Relaxed surfaces of MnGa3Ni2 (P-3m1)

Miller indices refer to the conventional cell with roughly a = 4.1 Å, c = 5.1 Å. A slab's termination, or an adsorbate's site, needn't be the most stable one. Unless it was free, the lattice is the bulk crystal's, which may come from another functional.

A (0001) slab (24 Ga, 8 Mn and 16 Ni atoms), relaxed in r2SCAN:
48
Lattice="4.1388 0 0 0 7.1686 0 0 0 34.9805" pbc="T T F"
Ga 0 0.047 7.087
Ga 0 2.508 8.142
Ga 2.069 6.011 8.175
Ni 2.069 1.234 8.393
Ni 0 4.915 8.4
Mn 2.069 3.667 9.331
Mn 0 0.127 9.666
Ga 2.069 1.381 10.808
Ga 0 4.727 10.757
Ni 2.069 6.049 10.887
Ni 0 2.423 11.777
Ga 2.069 3.734 12.203
Ga 0 7.162 12.23
Ni 2.069 1.4 13.391
Ni 0 4.728 13.36
Ga 2.069 6.085 13.581
Ga 0 2.426 14.172
Mn 0 7.059 14.832
Mn 2.069 3.842 14.881
Ga 2.069 1.313 15.834
Ga 0 4.793 16.075
Ni 2.069 6.094 16.258
Ni 0 2.419 16.686
Ga 2.069 3.616 17.529
Ga 0 7.136 17.453
Ni 2.069 1.165 18.295
Ni 0 4.658 18.723
Ga 2.069 5.96 18.906
Ga 0 2.27 19.147
Mn 2.069 3.693 20.15
Mn 0 6.91 20.101
Ga 2.069 1.158 20.809
Ga 0 4.667 21.4
Ni 0 2.184 21.591
Ni 2.069 6.024 21.621
Ga 2.069 3.59 22.751
Ga 0 7.018 22.778
Ni 2.069 1.161 23.204
Ni 0 4.703 24.094
Ga 0 2.203 24.174
Ga 2.069 6.026 24.224
Mn 2.069 3.457 25.315
Mn 0 7.085 25.65
Ni 0 2.349 26.588
Ni 2.069 5.837 26.581
Ga 2.069 1.075 26.839
Ga 0 4.741 26.806
Ga 2.069 3.537 27.895

A (0001) slab (12 Ga, 4 Mn and 8 Ni atoms, net moment 0.8 μB), relaxed in r2SCAN with the first 12 atoms held:
24
Lattice="4.1388 0 0 -2.0694 3.5843 0 0 0 33.8352" pbc="T T F"
Ga 0 0 12.315
Ni 2.069 1.195 13.409
Ga 0 2.39 13.823
Mn 0 0 14.914
Ga 2.069 1.195 15.98
Ni 0 2.39 16.345
Ga 0 0 17.49
Ni 2.069 1.195 18.636
Ga 0 2.39 19.001
Mn 0 0 20.066
Ga 2.069 1.195 21.158
Ni 0 2.39 21.571
Ga 0 0 7.052
Ni 2.069 1.195 8.301
Ga 0 2.39 8.457
Mn 0 0 9.67
Ga 2.069 1.195 10.781
Ni 0 2.39 11.297
Ga 0 0 22.697
Ni 2.069 1.195 23.662
Ga 0 2.39 24.112
Mn 0 0 25.438
Ni 0 2.39 26.425
Ga 2.069 1.195 26.508

A (10-11) slab (48 Ga, 16 Mn and 32 Ni atoms), relaxed in r2SCAN:
96
Lattice="4.1388 0 0 0 25.1807 0 0 0 26.8041" pbc="T T F"
Mn 2.069 5.98 7.258
Ga 0 7.593 7.278
Mn 2.069 18.57 7.258
Ga 0 20.183 7.278
Ga 0 4.513 7.687
Ga 0 17.104 7.687
Ga 2.069 8.359 8.711
Ga 2.069 20.95 8.711
Ni 2.069 3.702 8.761
Ni 0 9.659 8.752
Ni 2.069 16.292 8.761
Ni 0 22.25 8.752
Ga 0 2.114 8.91
Ga 0 12.132 8.943
Ga 0 14.705 8.91
Ga 0 24.722 8.943
Ni 2.069 0.795 9.427
Ni 2.069 13.386 9.427
Mn 2.069 10.765 9.734
Mn 2.069 23.355 9.734
Ni 0 7.214 9.825
Ni 0 19.805 9.825
Ga 2.069 5.92 9.944
Ga 2.069 18.51 9.944
Mn 0 4.356 10.394
Mn 0 16.946 10.394
Ga 2.069 2.687 10.9
Ga 2.069 15.277 10.9
Ga 0 9.336 11.014
Ga 0 21.926 11.014
Ni 2.069 7.858 11.572
Ni 2.069 20.448 11.572
Ga 2.069 0.004 11.718
Ni 0 1.483 11.738
Ga 2.069 12.595 11.718
Ni 0 14.073 11.738
Ga 0 6.36 12.074
Ga 0 18.951 12.074
Ni 2.069 4.796 12.182
Ni 2.069 17.386 12.182
Ni 0 11.336 12.571
Ni 0 23.926 12.571
Ga 2.069 10.055 12.714
Ga 2.069 22.645 12.714
Ga 0 3.73 12.958
Ga 0 16.32 12.958
Mn 2.069 2.138 13.373
Mn 0 8.584 13.431
Mn 2.069 14.728 13.373
Mn 0 21.175 13.431
Ga 2.069 6.992 13.846
Ga 2.069 19.583 13.846
Ga 0 0.668 14.09
Ga 0 13.258 14.09
Ni 2.069 11.977 14.233
Ni 2.069 24.567 14.233
Ni 0 5.927 14.622
Ni 0 18.517 14.622
Ga 2.069 4.362 14.73
Ga 2.069 16.952 14.73
Ni 2.069 9.239 15.066
Ga 0 10.718 15.086
Ni 2.069 21.83 15.066
Ga 0 23.308 15.086
Ni 0 2.865 15.232
Ni 0 15.455 15.232
Ga 2.069 1.387 15.79
Ga 2.069 13.977 15.79
Ga 0 8.035 15.904
Ga 0 20.626 15.904
Mn 2.069 6.366 16.41
Mn 2.069 18.957 16.41
Ga 0 4.803 16.86
Ga 0 17.393 16.86
Ni 2.069 3.508 16.979
Ni 2.069 16.098 16.979
Mn 0 12.548 17.07
Mn 0 25.138 17.07
Ni 0 9.927 17.377
Ni 0 22.517 17.377
Ga 2.069 8.608 17.895
Ga 2.069 11.181 17.861
Ga 2.069 21.198 17.895
Ga 2.069 23.771 17.861
Ni 0 7.02 18.043
Ni 0 19.611 18.043
Ni 2.069 1.063 18.052
Ga 0 2.363 18.094
Ni 2.069 13.653 18.052
Ga 0 14.953 18.094
Ga 2.069 6.209 19.117
Ga 2.069 18.799 19.117
Ga 2.069 3.129 19.526
Mn 0 4.742 19.546
Ga 2.069 15.72 19.526
Mn 0 17.333 19.546

A (10-10) slab (36 Ga, 12 Mn and 24 Ni atoms), relaxed in r2SCAN with the first 24 atoms held:
72
Lattice="4.1388 0 0 0 20.7005 0 0 0 23.8381" pbc="T T F"
Ga 2.069 2.588 10.724
Mn 2.069 5.187 10.724
Ga 2.069 7.763 10.724
Mn 2.069 10.339 10.724
Ga 2.069 12.938 10.724
Mn 2.069 15.537 10.724
Ga 2.069 18.113 10.724
Mn 2.069 20.689 10.724
Ni 0 1.494 11.919
Ga 0 4.095 11.919
Ni 0 6.617 11.919
Ga 0 9.273 11.919
Ni 0 11.844 11.919
Ga 0 14.446 11.919
Ni 0 16.968 11.919
Ga 0 19.623 11.919
Ga 2.069 1.08 13.114
Ni 2.069 3.682 13.114
Ga 2.069 6.252 13.114
Ni 2.069 8.908 13.114
Ga 2.069 11.43 13.114
Ni 2.069 14.032 13.114
Ga 2.069 16.603 13.114
Ni 2.069 19.258 13.114
Ga 0 7.632 7.129
Ga 0 17.983 7.129
Ga 0 2.449 7.172
Mn 0 5.085 7.247
Mn 0 10.239 7.227
Ga 0 12.799 7.172
Mn 0 15.436 7.247
Mn 0 20.59 7.227
Ni 2.069 1.215 8.239
Ga 2.069 3.814 8.206
Ni 2.069 6.354 8.23
Ga 2.069 8.998 8.194
Ni 2.069 11.565 8.239
Ga 2.069 14.164 8.206
Ni 2.069 16.704 8.23
Ga 2.069 19.348 8.194
Ga 0 1.098 9.53
Ga 0 6.291 9.526
Ga 0 11.448 9.53
Ga 0 16.642 9.526
Ni 0 3.659 9.619
Ni 0 8.895 9.601
Ni 0 14.009 9.619
Ni 0 19.245 9.601
Ga 0 2.586 14.135
Ga 0 7.765 14.115
Ga 0 12.937 14.135
Ga 0 18.115 14.115
Mn 0 5.163 14.259
Mn 0 10.326 14.279
Mn 0 15.513 14.259
Mn 0 20.676 14.279
Ni 2.069 7.229 15.442
Ni 2.069 17.579 15.442
Ni 2.069 2.035 15.457
Ni 2.069 12.386 15.457
Ga 2.069 4.627 15.921
Ga 2.069 9.794 15.931
Ga 2.069 14.977 15.921
Ga 2.069 20.144 15.931
Ni 0 3.605 16.249
Ni 0 8.762 16.248
Ni 0 13.955 16.249
Ni 0 19.112 16.248
Ga 0 1.209 16.638
Ga 0 6.369 16.618
Ga 0 11.559 16.638
Ga 0 16.72 16.618

A (20-21) slab (48 Ga, 16 Mn and 32 Ni atoms, net moment 0.4 μB), relaxed in r2SCAN with the first 42 atoms held:
96
Lattice="4.1388 0 0 0 21.9066 0 0 0 27.9961" pbc="T T F"
Ga 0 2.306 11.378
Ga 2.069 6.162 11.449
Ga 2.069 13.259 11.378
Ga 0 17.116 11.449
Ga 0 10.019 11.521
Ga 2.069 20.972 11.521
Ni 0 4.689 12.204
Ni 2.069 15.642 12.204
Mn 2.069 8.597 12.292
Mn 0 19.55 12.292
Ni 2.069 1.524 12.372
Ni 0 12.477 12.372
Ga 0 0.099 13.143
Ga 0 7.199 13.073
Ga 2.069 11.053 13.143
Ga 2.069 18.152 13.073
Ga 2.069 3.953 13.213
Ga 0 14.907 13.213
Ni 0 9.628 13.914
Ni 2.069 20.581 13.914
Mn 0 2.555 13.993
Mn 2.069 13.509 13.993
Ni 2.069 6.463 14.082
Ni 0 17.416 14.082
Ga 2.069 1.133 14.765
Ga 0 4.99 14.836
Ga 0 12.086 14.765
Ga 2.069 15.943 14.836
Ga 2.069 8.846 14.907
Ga 0 19.799 14.907
Ni 2.069 3.516 15.591
Ni 0 14.47 15.591
Mn 0 7.424 15.679
Mn 2.069 18.377 15.679
Ni 0 0.351 15.759
Ni 2.069 11.304 15.759
Ga 2.069 6.026 16.46
Ga 0 9.88 16.53
Ga 0 16.979 16.46
Ga 2.069 20.833 16.53
Ga 0 2.78 16.6
Ga 2.069 13.734 16.6
Mn 2.069 15.635 7.435
Ni 2.069 8.681 7.62
Ni 2.069 1.488 7.715
Ga 0 0.378 7.928
Ga 0 7.241 7.869
Ga 2.069 11.146 7.944
Ga 0 14.201 7.853
Ga 2.069 3.836 7.974
Ga 2.069 18.2 8.053
Mn 2.069 20.764 8.747
Ni 2.069 6.165 8.847
Mn 0 9.677 8.789
Ni 0 16.743 8.763
Ni 2.069 13.391 8.931
Ni 0 2.659 8.978
Ga 0 5.063 9.525
Ga 0 19.262 9.461
Ga 0 12.154 9.652
Ga 2.069 8.426 9.852
Ga 2.069 16.152 9.895
Ga 2.069 1.212 9.962
Ni 0 21.632 10.44
Ni 2.069 10.856 10.537
Mn 0 14.664 10.534
Mn 2.069 3.753 10.599
Ni 0 7.354 10.638
Ni 2.069 18.641 10.731
Ni 0 19.369 17.246
Mn 2.069 1.421 17.425
Ni 0 5.223 17.446
Ni 2.069 8.731 17.353
Mn 0 12.309 17.394
Ni 2.069 16.41 17.636
Ga 0 14.841 18.004
Ga 0 7.62 18.127
Ga 0 21.869 18.096
Ga 2.069 3.886 18.31
Ga 2.069 10.979 18.468
Ga 2.069 18.717 18.521
Ni 0 2.574 19.031
Ni 2.069 13.368 18.997
Ni 0 9.868 19.119
Mn 2.069 6.335 19.192
Mn 0 17.156 19.237
Ni 2.069 21.179 19.157
Ga 0 19.769 19.887
Ga 0 4.853 20.007
Ga 0 12.195 20.009
Ga 2.069 1.794 20.116
Ga 2.069 8.775 20.099
Ga 2.069 15.627 20.103
Ni 0 14.535 20.258
Ni 0 7.342 20.36
Mn 0 0.385 20.587
